Relaxed surfaces of TiNb2C3 (P-3m1)

Miller indices refer to the conventional cell with roughly a = 3.1 Å, c = 7.7 Å. A slab's termination, or an adsorbate's site, needn't be the most stable one. Unless it was free, the lattice is the bulk crystal's, which may come from another functional.

A (10-12) slab (12 C, 8 Nb and 4 Ti atoms), relaxed in RPBE:
24
Lattice="3.155 0 0 0 9.4526 0 0 0 21.5119" pbc="T T F"
C 0 3.157 7.345
C 0 6.319 7.411
C 0 9.416 7.389
Nb 1.578 1.557 7.521
Nb 1.578 4.755 7.544
Ti 1.578 7.856 7.551
C 1.578 1.569 9.582
C 1.578 4.752 9.62
C 1.578 7.831 9.608
Nb 0 3.155 9.681
Ti 0 6.306 9.695
Nb 0 9.418 9.691
Nb 1.578 1.59 11.821
Ti 1.578 4.702 11.817
Nb 1.578 7.852 11.831
C 0 3.176 11.904
C 0 6.255 11.892
C 0 9.438 11.93
Ti 0 3.151 13.961
Nb 0 6.252 13.968
Nb 0 9.45 13.99
C 1.578 1.591 14.123
C 1.578 4.688 14.101
C 1.578 7.85 14.167

A (10-12) slab with H added as an adsorbate (24 C, 1 H, 16 Nb and 8 Ti atoms), relaxed in RPBE with the first 24 atoms held:
49
Lattice="6.31 0 0 0 9.4526 0 0 0 21.5119" pbc="T T F"
C 0 3.157 6.095
C 3.155 3.157 6.095
C 0 9.416 6.139
C 3.155 9.416 6.139
C 0 6.319 6.161
C 3.155 6.319 6.161
Nb 1.578 1.557 6.271
Nb 4.733 1.557 6.271
Nb 1.578 4.755 6.294
Nb 4.733 4.755 6.294
Ti 1.578 7.856 6.301
Ti 4.733 7.856 6.301
C 1.578 1.569 8.332
C 4.733 1.569 8.332
Nb 0 3.155 8.431
Nb 3.155 3.155 8.431
C 1.578 4.752 8.37
C 4.733 4.752 8.37
Ti 0 6.306 8.445
Ti 3.155 6.306 8.445
C 1.578 7.831 8.358
C 4.733 7.831 8.358
Nb 0 9.418 8.441
Nb 3.155 9.418 8.441
Nb 1.578 1.592 10.563
Nb 4.733 1.588 10.553
Ti 1.578 4.691 10.552
Ti 4.733 4.7 10.567
C 0.002 6.255 10.642
C 3.153 6.255 10.642
Nb 1.578 7.853 10.575
Nb 4.733 7.856 10.574
C 0.001 3.179 10.655
C 3.154 3.179 10.655
C 0 9.439 10.676
C 3.155 9.439 10.676
Nb 0.004 -0.001 12.734
Nb 3.151 -0.001 12.734
Ti 3.189 3.123 12.691
Ti 6.276 3.123 12.691
Nb 3.183 6.295 12.706
Nb 6.282 6.295 12.706
C 4.733 4.701 12.84
C 1.578 1.584 12.866
C 4.733 1.603 12.88
C 1.578 7.868 12.918
C 4.733 7.854 12.946
C 1.578 4.693 12.983
H 1.578 4.299 14.041
